Relaxed crystal structures

LiFeCl4 (Pmn21), relaxed in PBE:
{"group": "Pmn2_1", "cell": {"a": 7.651, "b": 7.499, "c": 6.402}, "sites": [["Fe", "2a", 0, 0.8379, 0], ["Li", "2a", 0.5, 0.8514, -0.0065], ["Cl", "4b", 0.2371, 0.6935, 0.8962], ["Cl", "2a", 0, 0.1117, 0.8712], ["Cl", "2a", 0, 0.854, 0.3451]]}

NaFe2Cl7 (P21), relaxed in PBE:
{"group": "P2_1", "cell": {"a": 6.752, "b": 11.219, "c": 10.026, "beta": 108.4}, "sites": [["Na", "2a", 0.2066, 0.25, 0.2167], ["Fe", "2a", 0.7864, 0.4687, 0.4128], ["Fe", "2a", 0.419, 0.5736, 0.0298], ["Cl", "2a", 0.5696, 0.6051, 0.2674], ["Cl", "2a", 0.0643, 0.4483, 0.3477], ["Cl", "2a", 0.6182, 0.3005, 0.401], ["Cl", "2a", 0.8671, 0.5486, 0.6212], ["Cl", "2a", 0.6676, 0.5624, 0.9346], ["Cl", "2a", 0.2211, 0.7293, 0.9593], ["Cl", "2a", 0.2399, 0.4085, -0.0005]]}

TlFeCl4 (Ama2), relaxed in PBE:
{"group": "Ama2", "cell": {"a": 11.032, "b": 10.825, "c": 6.913}, "sites": [["Tl", "4a", 0, 0, 0], ["Fe", "4b", 0.25, 0.2119, 0.5222], ["Cl", "4b", 0.25, 0.3842, 0.696], ["Cl", "4b", 0.25, 0.0515, 0.7192], ["Cl", "8c", 0.0846, 0.2142, 0.3422]]}

KFeCl4 (Ama2), relaxed in PBE:
{"group": "Ama2", "cell": {"a": 10.952, "b": 10.772, "c": 6.873}, "sites": [["K", "4a", 0, 0, 0], ["Fe", "4b", 0.25, 0.2138, 0.5258], ["Cl", "4b", 0.25, 0.3867, 0.7001], ["Cl", "4b", 0.25, 0.0532, 0.7259], ["Cl", "8c", 0.0837, 0.2143, 0.344]]}

TlFeCl4 (Pmn21), relaxed in PBE:
{"group": "Pmn2_1", "cell": {"a": 9.878, "b": 6.481, "c": 6.546}, "sites": [["Tl", "2a", 0, 0.2995, 0.44], ["Fe", "2a", 0, 0.8329, -0.0355], ["Cl", "4b", 0.18, 0.6945, 0.8205], ["Cl", "2a", 0, 0.7839, 0.2995], ["Cl", "2a", 0, 1.172, 0.9229]]}

RbFe2Cl7 (P21), relaxed in PBE:
{"group": "P2_1", "cell": {"a": 6.818, "b": 10.593, "c": 11.016, "beta": 111.73}, "sites": [["Rb", "2a", 0.0993, 0.243, 0.1803], ["Fe", "2a", 0.8072, 0.4509, 0.4356], ["Fe", "2a", 0.4839, 0.6541, 0.1255], ["Cl", "2a", 0.5935, 0.6221, 0.3471], ["Cl", "2a", 0.1031, 0.4706, 0.4043], ["Cl", "2a", 0.6441, 0.2805, 0.3348], ["Cl", "2a", 0.8507, 0.4599, 0.6409], ["Cl", "2a", 0.764, 0.6475, 1.0757], ["Cl", "2a", 0.3288, 0.8368, 1.0863], ["Cl", "2a", 0.2534, 0.5081, 0.0247]]}

CsFe2Cl7 (P21), relaxed in PBE:
{"group": "P2_1", "cell": {"a": 6.864, "b": 10.298, "c": 11.588, "beta": 112.25}, "sites": [["Cs", "2a", 0.0961, 0.241, 0.1814], ["Fe", "2a", 0.8236, 0.4548, 0.4317], ["Fe", "2a", 0.5031, 0.6687, 0.1402], ["Cl", "2a", 0.6115, 0.6328, 0.3511], ["Cl", "2a", 0.1276, 0.4848, 0.4179], ["Cl", "2a", 0.6714, 0.2847, 0.3189], ["Cl", "2a", 0.8436, 0.4454, 0.623], ["Cl", "2a", 0.7817, 0.6617, 0.094], ["Cl", "2a", 0.3463, 0.8561, 0.1028], ["Cl", "2a", 0.2756, 0.5176, 0.0415]]}
